Relaxed structures from a DFT study of C2 adsorbed on Si-terminated CoSi2(111) precovered with 8.1 O per nm²

They can include metastable forms and reference structures, such as a clean host or a free molecule. Learned potentials proposed many of the starting structures, and made any amorphous part.

A slab (Co36O9Si72), relaxed in rev-vdW-DF2 with the first 54 atoms held:
117
Lattice="11.3475 0 0 -5.6737 9.8272 0 0 0 25" pbc="T T F"
Si 0 2.184 6
Si 3.783 2.184 6
Si 7.565 2.184 6
Si -1.891 5.46 6
Si 1.891 5.46 6
Si 5.674 5.46 6
Si -3.782 8.735 6
Si 0 8.735 6
Si 3.783 8.735 6
Co 1.891 1.092 6.772
Co 5.674 1.092 6.772
Co 9.456 1.092 6.772
Co 0 4.368 6.772
Co 3.783 4.368 6.772
Co 7.565 4.368 6.772
Co -1.891 7.643 6.772
Co 1.891 7.643 6.772
Co 5.674 7.643 6.772
Si 0 0 7.544
Si 3.783 0 7.544
Si 7.565 0 7.544
Si -1.891 3.276 7.544
Si 1.891 3.276 7.544
Si 5.674 3.276 7.544
Si -3.783 6.552 7.544
Si 0 6.552 7.544
Si 3.783 6.552 7.544
Si 1.891 1.092 9.088
Si 5.674 1.092 9.088
Si 9.456 1.092 9.088
Si 0 4.368 9.088
Si 3.783 4.368 9.088
Si 7.565 4.368 9.088
Si -1.891 7.643 9.088
Si 1.891 7.643 9.088
Si 5.674 7.643 9.088
Co 0 0 9.861
Co 3.783 0 9.861
Co 7.565 0 9.861
Co -1.891 3.276 9.861
Co 1.891 3.276 9.861
Co 5.674 3.276 9.861
Co -3.783 6.552 9.861
Co 0 6.552 9.861
Co 3.783 6.552 9.861
Si 0 2.184 10.633
Si 3.783 2.184 10.633
Si 7.565 2.184 10.633
Si -1.891 5.46 10.633
Si 1.891 5.46 10.633
Si 5.674 5.46 10.633
Si -3.782 8.735 10.633
Si 0 8.735 10.633
Si 3.783 8.735 10.633
Si 5.627 3.236 12.128
Si -3.739 6.631 12.136
Si 3.812 0.007 12.18
Si 7.612 0.01 12.209
Si -1.856 3.213 12.181
Si 1.871 3.246 12.175
Si -0.028 6.549 12.181
Si 3.718 6.586 12.16
Si -5.598 9.776 12.188
Co 5.609 5.536 12.823
Co 1.856 5.454 12.935
Co -0.031 2.099 12.979
Co 3.787 2.196 12.952
Co -1.91 5.412 13.026
Co -3.696 8.729 13.014
Co 0.007 8.745 12.982
Co 3.88 8.727 12.998
Co 7.555 2.191 13.1
Si 7.44 4.434 13.208
Si 0.026 4.301 13.689
Si 3.808 4.426 13.676
Si 1.918 7.67 13.703
Si 1.913 1.09 13.78
Si -1.819 7.606 13.841
Si 5.797 7.583 13.827
Si 9.424 1.026 13.873
Si 5.628 1.063 13.85
Si 5.969 5.293 15.121
Si 3.791 2.286 15.173
Co 7.979 4.132 15.232
Si 2.006 5.556 15.183
Si -0.062 1.961 15.285
Si -1.584 5.472 15.312
Si 4.131 8.605 15.303
Si -3.604 8.668 15.276
Si 0.048 8.716 15.3
Si 7.519 1.982 15.428
Co 0.163 4.128 15.93
Co 3.964 4.515 15.935
Co 2.109 7.85 15.947
Co 1.947 1.325 16.089
Co 5.991 7.416 16.223
Co 9.382 0.831 16.283
Co 5.421 1.067 16.276
Co -1.645 7.59 16.271
Si -1.857 3.231 16.707
Si 3.852 6.596 16.837
Si 7.317 0.064 16.901
Si -2.124 9.715 17.033
Si 2.211 3.413 17.083
Si 5.198 3.031 17.328
Si -5.135 9.455 17.284
Si 7.572 4.82 17.394
Si 0.994 6.098 17.381
O 7.382 6.426 17.449
O -0.396 6.852 17.632
O 10.613 0.469 17.787
O 2.062 0.191 17.925
O 3.686 3.606 17.924
O 1.141 4.474 17.921
O 2.473 6.816 17.896
O 6.295 3.98 18.094
O 8.923 4.045 18.071
